Relaxed point defects in Ba3Lu4O9 (R3)

Each is one defect in a periodic cell, named by the atoms that it adds and removes. Nearby atoms may have rearranged, and its site needn't be the most stable one. Unless it was free, the lattice is the bulk crystal's, which may come from another functional.

One O vacancy (Ba12Lu16O35, charge +2), loosely relaxed in r2SCAN:
63
Lattice="-5.9994 -3.4638 8.2886 0 6.9275 8.2886 -5.9994 3.4638 -8.2886" pbc="T T T"
Ba -5.967 3.546 -4.314
Ba -9.051 1.838 -2.309
Ba -6.118 6.804 -2.27
O -7.464 4.378 -2.199
O -6.288 1.592 -2.14
O -4.511 4.355 -2.149
Ba -2.853 1.809 -2.043
Lu -6.03 3.407 -0.902
Ba -3.048 5.109 0.013
Ba -8.954 5.172 -0.013
Ba -5.919 0.094 0.093
O -4.393 2.801 0.527
O -3.334 -0.114 0.634
O -1.269 2.312 0.611
O -7.291 2.368 0.626
O -6.295 5.089 0.558
O -4.264 7.512 0.599
O -7.408 8.1 0.633
O -9.386 -0.086 0.677
O -10.398 2.978 0.674
Lu -6.009 6.871 1.695
Lu -2.991 1.686 1.765
Lu -9.001 1.757 1.77
Lu -5.987 3.438 2.219
O -4.6 2.2 3.311
O -5.568 5.282 3.294
O -2.619 0.018 3.4
O -8.697 0.105 3.425
O -7.714 2.841 3.351
O -1.727 2.851 3.378
O -7.645 7.317 3.448
O -4.738 8.092 3.373
O -10.603 2.39 3.461
Ba -9.102 5.102 3.89
Ba -6.038 0.008 3.997
Ba -2.958 5.185 4
Lu -5.886 6.975 4.723
Lu -3.025 1.729 4.827
Lu -8.963 1.781 4.889
O -10.231 6.22 6.044
O -4.501 0.864 6.143
O -2.946 3.463 6.118
O -8.693 3.606 6.109
O -1.518 6.092 6.145
O -6.04 -1.727 6.152
O -7.542 0.804 6.193
O -4.774 5.898 6.236
Ba -5.931 3.339 6.331
Lu -3.034 5.182 7.423
Lu -5.977 -0.006 7.454
Lu -9.102 5.143 7.538
Ba -0.025 6.927 8.274
O -7.344 4.773 8.812
O -6.396 1.691 8.897
O -4.245 4.003 8.912
Lu -6.015 3.5 10.044
Lu -6.013 0.024 10.511
Lu -2.985 5.145 10.527
Lu -8.979 5.251 10.574
O -5.712 1.821 11.67
O -7.586 4.038 11.651
O -4.754 4.625 11.652
Lu -5.962 3.471 13.151

One O vacancy (Ba12Lu16O35, charge +1, atomic moments summing to 0.4 μB), loosely relaxed in r2SCAN:
63
Lattice="-5.9994 -3.4638 8.2886 0 6.9275 8.2886 -5.9994 3.4638 -8.2886" pbc="T T T"
Ba -5.977 3.492 -4.309
Ba -9.021 1.789 -2.304
Ba -6.074 6.843 -2.261
O -6.155 1.675 -2.168
O -4.509 4.342 -2.153
O -7.467 4.373 -2.186
Ba -2.908 1.785 -2.055
Lu -6.016 3.433 -0.888
Ba -5.967 0.061 0.028
Ba -8.965 5.178 -0.022
Ba -3.032 5.158 0.003
O -3.346 -0.095 0.629
O -1.264 2.312 0.611
O -7.28 2.354 0.627
O -4.383 2.852 0.554
O -6.31 5.11 0.582
O -4.249 7.544 0.602
O -7.391 8.124 0.631
O -9.374 -0.082 0.663
O -10.395 2.971 0.661
Lu -5.998 6.905 1.724
Lu -9.005 1.747 1.766
Lu -2.991 1.706 1.765
Lu -5.988 3.444 2.221
O -4.603 2.216 3.327
O -5.607 5.272 3.321
O -2.631 0.034 3.399
O -8.688 0.079 3.403
O -10.613 2.337 3.434
O -7.718 2.842 3.36
O -1.734 2.865 3.379
O -7.643 7.372 3.407
O -4.747 8.042 3.385
Ba -6.031 0.009 4.004
Ba -9.046 5.129 3.952
Ba -2.988 5.197 4.003
Lu -3.018 1.733 4.842
Lu -5.955 6.932 4.797
Lu -8.978 1.752 4.874
O -6.027 -1.73 6.142
O -4.505 0.872 6.14
O -8.828 3.515 6.148
O -2.944 3.465 6.129
O -1.512 6.086 6.141
O -10.36 6.15 6.083
O -7.541 0.799 6.176
O -4.646 5.954 6.197
Ba -5.968 3.393 6.294
Lu -5.982 -0.006 7.439
Lu -3.008 5.192 7.424
Lu -9.039 5.181 7.476
O -6.381 1.683 8.892
O -4.248 4.02 8.908
O -7.35 4.733 8.866
Lu -6.005 3.481 10.053
Lu -6.01 0.014 10.512
Lu -8.996 5.212 10.548
Lu -2.99 5.167 10.516
O -5.68 1.81 11.665
O -7.6 4.006 11.65
O -4.745 4.621 11.659
Lu -5.984 3.465 13.145
Ba -6.003 3.458 16.56

One Ba vacancy (Ba11Lu16O36, charge -2), loosely relaxed in r2SCAN:
63
Lattice="-5.9994 -3.4638 8.2886 0 6.9275 8.2886 -5.9994 3.4638 -8.2886" pbc="T T T"
Ba -5.999 3.464 -4.279
O -5.844 1.736 -2.174
O -7.575 4.192 -2.175
O -4.578 4.459 -2.176
Ba -2.999 1.683 -2.076
Ba -9.041 1.752 -2.111
Ba -5.954 6.95 -2.079
Lu -5.999 3.465 -0.891
O -9.385 -0.081 0.61
O -3.361 -0.076 0.604
O -7.23 2.284 0.591
O -1.237 2.302 0.606
O -10.383 2.953 0.602
O -4.355 2.985 0.584
O -6.402 5.127 0.584
O -4.248 7.515 0.604
O -7.369 8.173 0.609
Lu -9.001 1.731 1.744
Lu -2.993 1.732 1.746
Lu -5.997 6.934 1.746
Lu -5.999 3.465 2.24
O -8.626 0.09 3.336
O -2.602 0.092 3.339
O -10.619 2.206 3.335
O -4.618 2.17 3.271
O -7.811 2.918 3.271
O -1.766 2.881 3.333
O -5.574 5.308 3.274
O -7.605 7.432 3.342
O -4.775 8.094 3.334
Ba -6.023 0.026 4.026
Ba -8.97 5.204 4.018
Ba -3.013 5.17 4.019
Lu -3.041 1.746 4.855
Lu -8.969 1.764 4.857
Lu -5.982 6.888 4.856
O -4.463 0.745 6.1
O -9.126 3.498 6.1
O -4.407 6.156 6.103
O -5.946 -1.739 6.171
O -7.659 0.666 6.161
O -2.743 3.428 6.162
O -10.531 6.02 6.172
O -1.516 6.109 6.172
O -7.586 6.292 6.16
Lu -6.023 0.061 7.405
Lu -3.037 5.145 7.408
Lu -8.933 5.191 7.409
Ba -5.993 -3.458 8.283
Ba -3.032 1.732 8.25
Ba -8.98 1.758 8.251
Ba -5.983 6.903 8.253
O -6.414 1.625 8.987
O -4.192 4.021 8.991
O -7.381 4.745 8.986
Lu -5.995 3.464 10.032
Lu -6.003 -0.009 10.519
Lu -9.001 5.203 10.519
Lu -2.986 5.198 10.518
O -5.606 1.803 11.673
O -7.632 3.95 11.671
O -4.755 4.64 11.672
Lu -5.998 3.465 13.161

One Lu vacancy (Ba12Lu15O36, charge -3), loosely relaxed in r2SCAN:
63
Lattice="-5.9994 -3.4638 8.2886 0 6.9275 8.2886 -5.9994 3.4638 -8.2886" pbc="T T T"
Ba -5.998 3.472 -8.219
Ba -6.007 3.464 -4.21
O -5.789 1.763 -2.139
O -7.581 4.132 -2.138
O -4.626 4.49 -2.146
Ba -8.962 1.764 -1.953
Ba -3.047 1.733 -1.935
Ba -5.986 6.878 -1.945
Lu -5.999 3.467 -0.687
Ba -5.999 0.058 -0.005
Ba -8.956 5.168 -0.007
Ba -3.046 5.169 -0.006
O -7.519 2.247 0.269
O -4.184 2.762 0.275
O -6.297 5.392 0.269
O -9.41 -0.071 0.635
O -1.241 2.28 0.634
O -7.348 8.188 0.637
O -3.414 -0.135 0.657
O -10.413 3.019 0.654
O -4.172 7.502 0.659
Lu -3.074 1.719 1.774
Lu -8.971 1.803 1.769
Lu -5.95 6.872 1.772
O -8.57 0.134 3.325
O -10.702 2.168 3.343
O -1.831 2.905 3.325
O -7.597 7.363 3.333
O -4.765 8.181 3.345
O -2.541 0.039 3.351
O -4.573 2.038 3.39
O -7.956 2.948 3.377
O -5.481 5.414 3.388
Ba -5.993 -0.076 4.002
Ba -9.073 5.229 4.002
Ba -2.934 5.251 4.001
Lu -9.053 1.725 4.854
Lu -2.962 1.691 4.861
Lu -5.977 6.984 4.859
Ba -6.009 3.46 5.088
O -7.63 0.677 6.129
O -2.775 3.45 6.129
O -7.588 6.256 6.133
O -5.811 -1.728 6.209
O -4.553 0.974 6.155
O -8.887 3.459 6.15
O -10.588 5.901 6.212
O -4.558 5.964 6.151
O -1.589 6.218 6.209
Lu -6.021 0.068 7.436
Lu -3.043 5.146 7.437
Lu -8.929 5.18 7.438
O -6.483 1.636 9.002
O -4.168 3.956 9.005
O -7.335 4.8 9.002
Lu -5.996 3.464 10.053
Lu -6.05 -0.024 10.538
Lu -2.954 5.164 10.538
Lu -8.99 5.25 10.538
O -5.69 1.807 11.691
O -7.584 4.025 11.689
O -4.72 4.562 11.688
Lu -5.998 3.464 13.217

One Lu vacancy (Ba12Lu15O36, charge -2, atomic moments summing to 0.9 μB), loosely relaxed in r2SCAN:
63
Lattice="-5.9994 -3.4638 8.2886 0 6.9275 8.2886 -5.9994 3.4638 -8.2886" pbc="T T T"
Ba -5.99 3.478 -8.244
Ba -6.003 3.451 -4.248
O -5.864 1.78 -2.163
O -4.609 4.416 -2.154
O -7.568 4.155 -2.148
Ba -8.966 1.743 -1.976
Ba -3.029 1.742 -1.959
Ba -5.98 6.9 -1.966
Lu -6.004 3.474 -0.681
Ba -6.001 0.055 0.003
Ba -8.971 5.17 -0.001
Ba -3.04 5.169 -0.009
O -7.524 2.265 0.265
O -4.208 2.744 0.276
O -6.292 5.388 0.268
O -9.397 -0.07 0.631
O -1.252 2.292 0.628
O -7.346 8.182 0.633
O -3.403 -0.126 0.663
O -10.415 3.006 0.659
O -4.181 7.501 0.665
Lu -3.059 1.73 1.768
Lu -8.969 1.789 1.767
Lu -5.96 6.88 1.772
O -8.601 0.113 3.335
O -1.809 2.897 3.334
O -7.594 7.401 3.346
O -2.581 0.061 3.357
O -4.558 2.115 3.415
O -10.682 2.188 3.355
O -7.904 2.884 3.401
O -5.544 5.4 3.415
O -4.754 8.145 3.357
Ba -6.009 -0.064 3.996
Ba -9.048 5.213 3.998
Ba -2.947 5.243 3.998
Lu -9.061 1.717 4.853
Lu -2.953 1.694 4.857
Lu -5.976 6.98 4.86
Ba -6.021 3.455 5.231
O -7.61 0.703 6.127
O -4.548 0.978 6.142
O -2.802 3.453 6.133
O -7.567 6.219 6.132
O -5.828 -1.724 6.198
O -8.909 3.445 6.152
O -10.571 5.915 6.201
O -4.546 6.008 6.158
O -1.576 6.195 6.199
Lu -6.015 0.061 7.431
Lu -8.936 5.177 7.437
Lu -3.032 5.159 7.439
O -6.474 1.638 8.993
O -4.167 3.967 8.999
O -7.336 4.795 8.995
Lu -5.993 3.465 10.048
Lu -6.04 -0.007 10.538
Lu -8.981 5.23 10.539
Lu -2.971 5.169 10.537
O -5.668 1.813 11.684
O -7.583 4.008 11.683
O -4.726 4.574 11.683
Lu -5.993 3.463 13.205

One interstitial O atom (Ba12Lu16O37, charge -2), relaxed in r2SCAN:
65
Lattice="-5.9994 -3.4638 8.2886 0 6.9275 8.2886 -5.9994 3.4638 -8.2886" pbc="T T T"
Ba -6.024 3.506 -4.234
O -4.654 4.464 -2.191
Ba -9.043 1.7 -2.09
O -5.794 1.698 -2.128
O -7.657 4.046 -2.055
Ba -5.931 6.882 -1.973
Ba -3.022 1.731 -1.94
Lu -5.951 3.396 -0.79
Ba -9.009 5.2 0.039
Ba -11.912 0.001 0.054
Ba -3.051 5.229 0.058
O -10.33 2.73 0.385
O -4.132 2.864 0.382
O -6.085 5.198 0.478
O -9.229 -0.033 0.595
O -4.293 7.639 0.63
O -7.388 8.127 0.634
O -3.321 -0.089 0.65
O -1.148 2.261 0.703
O -6.919 2.092 0.776
Lu -8.893 1.875 1.738
Lu -2.952 1.73 1.779
Lu -5.983 6.946 1.774
O -8.304 4.016 2.071
Lu -6.155 3.532 2.37
O -8.57 0.118 3.341
O -10.461 2.264 3.338
O -4.381 2.486 3.312
O -5.549 5.371 3.333
O -4.773 8.169 3.337
O -2.767 0.043 3.428
O -1.543 2.693 3.448
O -7.596 7.493 3.405
Ba -5.959 0.123 3.993
O -7.148 2.566 4.026
Ba -2.961 5.1 4.016
Ba -9.049 5.229 4.057
Lu -8.948 1.69 4.908
Lu -2.976 1.724 4.907
Lu -5.971 6.94 4.861
O -5.836 -1.694 6.093
O -4.671 1.106 6.115
O -2.693 3.477 6.144
O -4.55 5.876 6.122
O -8.958 3.437 6.223
Ba -6.052 3.461 6.218
O -10.619 5.978 6.228
O -7.531 6.171 6.159
O -1.593 6.275 6.217
O -7.73 0.606 6.322
Lu -6.002 -0.018 7.433
Lu -8.988 5.219 7.446
Lu -2.973 5.184 7.438
Ba -5.961 6.802 8.301
O -4.295 4.091 8.909
O -7.394 4.578 8.897
O -6.285 1.603 8.954
Lu -6.004 3.421 10.089
Lu -8.987 5.245 10.54
Lu -3.01 5.177 10.541
Lu -5.916 -0.048 10.555
O -7.637 3.947 11.632
O -5.74 1.77 11.726
O -4.734 4.517 11.661
Lu -6.05 3.473 13.18

One interstitial O atom (Ba12Lu16O37, charge -1, atomic moments summing to 0.9 μB), relaxed in r2SCAN:
65
Lattice="-5.9994 -3.4638 8.2886 0 6.9275 8.2886 -5.9994 3.4638 -8.2886" pbc="T T T"
Ba -6.011 3.457 -4.254
O -4.615 4.474 -2.152
O -5.659 1.684 -2.123
O -7.638 4.02 -2.089
Ba -9.033 1.695 -1.944
Ba -2.947 1.727 -1.931
Ba -5.934 6.914 -1.929
Lu -5.964 3.402 -0.848
Ba -11.931 0.026 0.07
Ba -8.988 5.179 0.059
O -10.366 2.765 0.483
O -6.193 5.198 0.468
O -9.259 -0.051 0.609
O -3.342 -0.055 0.625
O -7.059 2.133 0.613
O -1.248 2.316 0.639
O -4.3 2.992 0.635
O -4.262 7.568 0.613
O -7.36 8.167 0.643
Lu -2.979 1.744 1.812
Lu -8.889 1.804 1.779
Lu -5.978 6.94 1.775
Lu -6 3.528 2.205
O -8.238 3.97 2.162
O -10.521 2.223 3.342
O -5.543 5.324 3.327
O -4.761 8.123 3.328
O -8.593 0.084 3.364
O -2.707 0.075 3.391
O -4.502 2.388 3.417
O -1.628 2.756 3.406
O -7.572 7.489 3.4
O -7.373 2.609 3.672
Ba -5.965 0.05 4.015
Ba -2.928 5.122 4.028
Ba -9.064 5.322 4.094
Lu -9.012 1.69 4.9
Lu -2.961 1.71 4.917
Lu -5.946 6.93 4.868
Ba -6.024 3.448 6.011
O -5.835 -1.703 6.136
O -4.578 5.799 6.127
O -7.638 0.684 6.223
O -4.623 1.095 6.16
O -2.666 3.441 6.189
O -8.866 3.459 6.16
O -7.542 6.22 6.171
O -1.604 6.27 6.205
O -10.617 5.958 6.253
Lu -5.989 0.012 7.446
Lu -8.966 5.196 7.457
Lu -2.977 5.175 7.452
Ba -8.993 1.765 8.332
Ba -5.963 6.815 8.303
O -4.238 4.057 8.949
O -7.381 4.601 8.921
O -6.306 1.612 8.97
Lu -5.986 3.43 10.087
Lu -8.979 5.215 10.545
Lu -5.94 -0.04 10.551
Lu -2.988 5.19 10.553
O -5.71 1.776 11.723
O -7.611 3.962 11.659
O -4.724 4.545 11.684
Lu -6.03 3.469 13.195

One interstitial Ba atom (Ba13Lu16O36, charge +2), loosely relaxed in r2SCAN:
65
Lattice="-5.9994 -3.4638 8.2886 0 6.9275 8.2886 -5.9994 3.4638 -8.2886" pbc="T T T"
Ba -5.993 3.474 -8.181
Ba -6.009 3.446 -4.448
O -5.768 1.691 -2.313
O -7.652 4.133 -2.316
O -4.592 4.537 -2.324
Ba -8.962 1.692 -2.159
Ba -2.993 1.764 -2.151
Ba -6.032 6.907 -2.155
Lu -6.002 3.46 -1.183
Ba -6.024 0.162 -0.036
Ba -8.851 5.124 -0.035
Ba -3.12 5.09 -0.046
O -7.389 2.455 0.319
O -4.438 2.762 0.319
O -6.174 5.169 0.318
O -3.475 -0.212 0.627
O -9.357 -0.051 0.575
O -1.295 2.311 0.574
O -10.447 3.094 0.611
O -4.076 7.477 0.63
O -7.343 8.136 0.591
Lu -3.059 1.635 1.665
Lu -9.059 1.819 1.657
Lu -6.002 3.465 1.724
Lu -5.884 6.927 1.67
O -4.782 2.064 3.024
O -7.837 3.104 3.013
O -5.419 5.219 3.037
O -2.664 0.049 3.316
O -8.552 0.22 3.267
O -10.642 2.253 3.296
O -1.924 2.868 3.27
O -7.521 7.311 3.289
O -4.704 8.058 3.316
Ba -5.994 -0.188 3.985
Ba -9.155 5.281 3.987
Ba -2.855 5.285 3.995
Ba -6.028 3.444 4.68
Lu -3.05 1.721 4.794
Lu -8.996 1.768 4.784
Lu -5.96 6.882 4.796
O -7.649 0.651 6.099
O -4.741 1.25 6.106
O -2.737 3.438 6.12
O -8.576 3.467 6.101
O -4.692 5.671 6.111
O -7.591 6.26 6.114
O -5.684 -1.714 6.267
O -10.636 5.779 6.271
O -1.665 6.321 6.278
Lu -6.029 0.027 7.417
Lu -8.967 5.196 7.424
Lu -2.992 5.16 7.43
Ba -5.975 3.483 7.506
O -6.546 1.694 9.149
O -4.175 3.852 9.172
O -7.245 4.83 9.161
Lu -6.114 -0.012 10.531
Lu -5.998 3.456 10.474
Lu -2.939 5.104 10.543
Lu -8.945 5.283 10.537
O -5.894 1.751 11.885
O -7.527 4.215 11.888
O -4.574 4.402 11.888
Lu -5.998 3.459 13.407

One interstitial Ba atom (Ba13Lu16O36, charge +1, atomic moments summing to 0.7 μB), loosely relaxed in r2SCAN:
65
Lattice="-5.9994 -3.4638 8.2886 0 6.9275 8.2886 -5.9994 3.4638 -8.2886" pbc="T T T"
Ba -5.99 3.472 -8.186
Ba -6.014 3.446 -4.442
O -5.783 1.698 -2.317
O -7.641 4.145 -2.319
O -4.586 4.525 -2.325
Ba -8.966 1.707 -2.162
Ba -3.006 1.756 -2.154
Ba -6.022 6.899 -2.162
Lu -6.002 3.461 -1.158
Ba -6.02 0.165 -0.04
Ba -8.85 5.115 -0.04
Ba -3.132 5.091 -0.046
O -7.404 2.46 0.309
O -4.433 2.744 0.31
O -6.163 5.183 0.31
O -3.474 -0.222 0.632
O -9.365 -0.042 0.574
O -1.293 2.29 0.58
O -10.458 3.091 0.617
O -4.07 7.489 0.632
O -7.333 8.147 0.592
Lu -3.066 1.625 1.667
Lu -9.06 1.828 1.659
Lu -5.875 6.931 1.666
Lu -6.003 3.465 1.758
O -4.776 2.029 3.015
O -7.871 3.126 3
O -5.385 5.249 3.021
O -2.658 0.037 3.324
O -8.541 0.232 3.261
O -10.653 2.247 3.307
O -1.932 2.864 3.268
O -7.515 7.308 3.282
O -4.701 8.077 3.319
Ba -5.993 -0.185 3.991
Ba -9.153 5.286 3.99
Ba -2.851 5.284 3.997
Ba -6.018 3.459 4.658
Lu -3.06 1.722 4.792
Lu -8.987 1.774 4.782
Lu -5.957 6.878 4.789
O -7.664 0.632 6.108
O -4.721 1.207 6.111
O -2.717 3.434 6.123
O -8.61 3.471 6.104
O -4.67 5.707 6.11
O -7.6 6.286 6.114
O -5.692 -1.72 6.272
O -10.634 5.785 6.274
O -1.661 6.315 6.28
Lu -6.04 0.027 7.423
Lu -2.996 5.147 7.432
Lu -8.953 5.203 7.425
Ba -5.987 3.467 7.514
O -6.574 1.664 9.157
O -4.144 3.837 9.174
O -7.251 4.861 9.166
Lu -5.996 3.454 10.44
Lu -6.121 -0.017 10.536
Lu -2.939 5.096 10.543
Lu -8.938 5.294 10.539
O -5.906 1.742 11.892
O -7.525 4.229 11.892
O -4.565 4.393 11.894
Lu -5.999 3.457 13.389

One interstitial Lu atom (Ba12Lu17O36, charge +3), loosely relaxed in r2SCAN:
65
Lattice="-5.9994 -3.4638 8.2886 0 6.9275 8.2886 -5.9994 3.4638 -8.2886" pbc="T T T"
Ba -6.177 3.334 -4.316
O -4.634 4.378 -2.287
Ba -8.971 1.619 -2.129
O -5.711 1.571 -2.083
Ba -2.965 1.896 -2.06
O -7.707 4.066 -2.125
Ba -5.944 6.881 -1.977
Lu -5.984 3.384 -0.991
Ba -11.813 0.191 0.111
Ba -8.772 4.9 0.156
O -10.384 2.744 0.392
O -7.278 2.398 0.504
O -4.385 2.905 0.532
O -6.168 5.198 0.48
O -9.084 -0.2 0.572
O -1.362 2.48 0.59
O -4.056 7.457 0.712
O -7.206 8.349 0.742
O -3.487 -0.148 0.752
Lu -8.98 1.689 1.652
Lu -3.08 1.72 1.803
Lu -5.88 6.965 1.791
Lu -5.964 3.507 1.993
O -10.732 2 3.131
O -7.933 3.089 3.078
O -8.521 0.129 3.29
O -4.721 2.295 3.333
O -5.62 5.252 3.306
O -1.836 2.82 3.394
O -2.865 0.085 3.513
O -7.46 7.538 3.462
O -4.647 8.018 3.451
Ba -5.961 -0.094 3.959
Ba -9.196 5.378 3.959
Ba -2.955 5.172 4.094
Lu -9.183 1.679 4.714
Lu -5.938 6.816 4.914
Lu -3.062 1.8 4.966
Ba -6.543 3.431 5.119
O -9.106 3.455 5.948
O -7.609 0.826 6.041
O -7.645 6.138 6.015
O -5.762 -1.619 6.114
O -1.751 6.452 6.197
O -4.793 1.589 6.325
O -10.644 5.931 6.312
O -2.69 3.461 6.387
O -4.809 5.338 6.421
Lu -6.004 0.096 7.389
Lu -8.919 5.08 7.391
Lu -5.166 3.407 7.544
Lu -2.79 5.291 7.572
Ba -8.958 1.694 8.228
Ba -6.075 6.911 8.316
O -6.964 4.304 8.503
O -6.042 1.685 8.962
O -4 3.838 9.176
Lu -5.962 3.373 10.347
Lu -6.087 -0.074 10.533
Lu -9.002 5.207 10.591
Lu -2.933 5.196 10.65
O -7.506 4.12 11.641
O -5.903 1.718 11.822
O -4.613 4.389 11.809
Lu -6.033 3.475 13.336

One interstitial Lu atom (Ba12Lu17O36, charge +2, atomic moments summing to 0.4 μB), loosely relaxed in r2SCAN:
65
Lattice="-5.9994 -3.4638 8.2886 0 6.9275 8.2886 -5.9994 3.4638 -8.2886" pbc="T T T"
Ba -6.145 3.329 -4.326
O -4.67 4.426 -2.269
Ba -9.004 1.6 -2.148
O -5.682 1.606 -2.132
O -7.721 4.038 -2.126
Ba -2.956 1.888 -2.035
Ba -5.947 6.89 -1.947
Lu -5.987 3.372 -0.988
Ba -11.83 0.186 0.114
Ba -8.768 4.884 0.169
O -10.374 2.728 0.384
O -7.275 2.383 0.507
O -4.384 2.924 0.535
O -6.185 5.194 0.49
O -9.082 -0.211 0.577
O -1.363 2.531 0.595
O -3.392 -0.092 0.698
O -4.052 7.455 0.713
O -7.202 8.335 0.732
Lu -8.978 1.667 1.663
Lu -3.073 1.747 1.803
Lu -5.879 6.971 1.795
Lu -5.971 3.505 2.002
O -10.736 2.028 3.126
O -7.93 3.07 3.078
O -8.608 0.113 3.347
O -4.702 2.328 3.343
O -5.645 5.257 3.306
O -1.817 2.835 3.399
O -4.64 7.995 3.438
O -2.855 0.108 3.497
O -7.456 7.581 3.456
Ba -9.188 5.389 3.94
Ba -5.965 -0.088 3.951
Ba -2.965 5.175 4.097
Lu -9.208 1.69 4.731
Lu -5.946 6.823 4.913
Lu -3.05 1.799 4.96
Ba -6.566 3.443 5.121
O -9.132 3.483 5.921
O -7.665 6.152 5.999
O -5.81 -1.637 6.134
O -7.634 0.858 6.08
O -1.747 6.428 6.211
O -4.776 1.558 6.312
O -10.669 5.916 6.34
O -2.688 3.428 6.405
O -4.797 5.321 6.384
Lu -6.002 0.094 7.389
Lu -8.924 5.078 7.388
Lu -5.137 3.355 7.539
Lu -2.802 5.277 7.573
Ba -8.939 1.708 8.243
O -6.993 4.188 8.336
Ba -6.065 6.85 8.303
O -5.964 1.713 8.968
O -3.995 3.88 9.167
Lu -5.969 3.498 10.334
Lu -6.072 -0.028 10.539
Lu -8.96 5.204 10.604
Lu -2.962 5.219 10.649
O -7.573 4.001 11.696
O -5.869 1.74 11.817
O -4.547 4.337 11.898
Lu -6.038 3.449 13.328

O in place of one Ba atom (Ba11Lu16O37, charge -2), loosely relaxed in r2SCAN:
64
Lattice="-5.9994 -3.4638 8.2886 0 6.9275 8.2886 -5.9994 3.4638 -8.2886" pbc="T T T"
Ba -5.993 3.48 -8.179
Ba -3.056 1.785 -2.409
O -5.714 1.671 -2.046
O -7.681 4.228 -1.974
O -4.558 4.68 -2.009
Ba -5.997 6.933 -2.021
Ba -8.951 1.797 -1.914
Lu -5.967 3.489 -0.976
Ba -5.952 -0.003 0.012
O -7.333 8.095 0.546
O -9.33 -0.045 0.616
O -7.22 2.308 0.62
O -1.19 2.35 0.587
O -10.321 2.922 0.558
O -4.343 3.013 0.576
O -6.346 5.099 0.642
O -4.254 7.535 0.588
O -3.36 -0.095 0.711
Lu -2.955 1.812 1.673
Lu -8.96 1.761 1.797
Lu -5.966 6.876 1.765
Lu -5.947 3.429 2.18
O -1.996 0.26 3.204
O -4.543 2.142 3.279
O -1.836 3.039 3.261
O -7.585 7.283 3.256
O -8.679 0.091 3.38
O -10.408 2.601 3.367
O -7.584 2.755 3.424
O -5.649 5.174 3.43
O -4.563 7.8 3.392
O -3.153 -0.388 3.936
Ba -5.97 -0.003 4.005
Ba -9.046 5.149 4.002
Ba -2.978 5.307 3.999
Lu -2.876 1.724 4.819
Lu -6.019 7 4.845
Lu -9.054 1.728 4.863
Ba -5.963 3.49 5.86
O -7.605 0.666 6.137
O -4.604 1.186 6.138
O -8.689 3.482 6.137
O -2.76 3.513 6.096
O -7.619 6.301 6.15
O -5.668 -1.696 6.154
O -10.628 5.831 6.187
O -4.63 5.887 6.151
O -1.629 6.369 6.196
Lu -5.955 0.045 7.401
Lu -8.964 5.203 7.417
Lu -3.003 5.227 7.417
Ba -8.934 1.758 8.287
Ba -3.002 1.779 8.298
O -6.289 1.66 8.937
O -4.221 4.084 8.935
O -7.389 4.693 8.948
Lu -5.978 3.487 10.074
Lu -6 0.028 10.534
Lu -2.942 5.149 10.537
Lu -9.006 5.23 10.51
O -4.694 4.45 11.634
O -5.773 1.839 11.694
O -7.548 4.152 11.717
Lu -5.965 3.491 13.2

O in place of one Ba atom (Ba11Lu16O37, charge -4), loosely relaxed in r2SCAN:
64
Lattice="-5.9994 -3.4638 8.2886 0 6.9275 8.2886 -5.9994 3.4638 -8.2886" pbc="T T T"
Ba -5.993 3.397 -4.377
Ba -3 1.771 -2.432
Ba -8.989 1.658 -2.316
O -6.034 1.778 -2.298
O -7.438 4.402 -2.257
Ba -6.032 6.913 -2.288
O -4.487 4.293 -2.215
Lu -6.014 3.482 -0.947
O -4.447 7.609 0.419
O -7.265 2.317 0.522
O -10.401 2.781 0.541
O -9.216 -0.16 0.556
O -3.39 -0.075 0.593
O -1.257 2.309 0.601
O -4.404 3.002 0.589
O -6.48 5.117 0.58
O -7.42 8.222 0.652
Lu -8.986 1.653 1.685
Lu -3.023 1.726 1.695
Lu -6.006 6.955 1.68
Lu -6.028 3.458 2.178
O -7.816 2.839 3.217
O -5.644 5.29 3.233
O -2.655 0.084 3.335
O -10.627 2.123 3.259
O -4.602 2.247 3.269
O -1.76 2.835 3.323
O -7.544 7.533 3.342
O -4.655 8.01 3.278
O -8.801 -0.013 3.464
Ba -8.989 5.251 3.922
Ba -6.02 0.065 3.992
Ba -3.073 5.094 3.978
Lu -3.058 1.717 4.83
Lu -8.99 1.761 4.805
Lu -5.953 6.873 4.792
O -9.344 3.529 5.919
O -7.536 6.134 6.04
O -4.311 6.254 6.029
O -6.223 -1.759 6.087
O -4.356 0.596 6.125
O -10.444 6.242 6.148
O -7.592 0.829 6.16
O -2.929 3.414 6.152
O -1.393 5.876 6.182
Lu -8.975 5.119 7.295
Lu -6.023 -0.005 7.365
Lu -3.034 5.174 7.387
Ba -6.014 6.92 8.15
Ba -3.113 1.702 8.22
Ba -8.91 1.787 8.208
Ba -11.952 6.886 8.224
O -7.706 4.046 8.669
O -6.216 1.566 8.985
O -4.185 4.027 8.962
Lu -6.049 3.608 9.971
O -6.574 5.764 10.236
Lu -8.794 5.176 10.413
Lu -5.996 -0.051 10.494
Lu -3.016 5.205 10.495
O -7.685 3.719 11.671
O -5.62 1.616 11.824
O -4.536 4.395 11.82
Lu -6.023 3.4 13.11
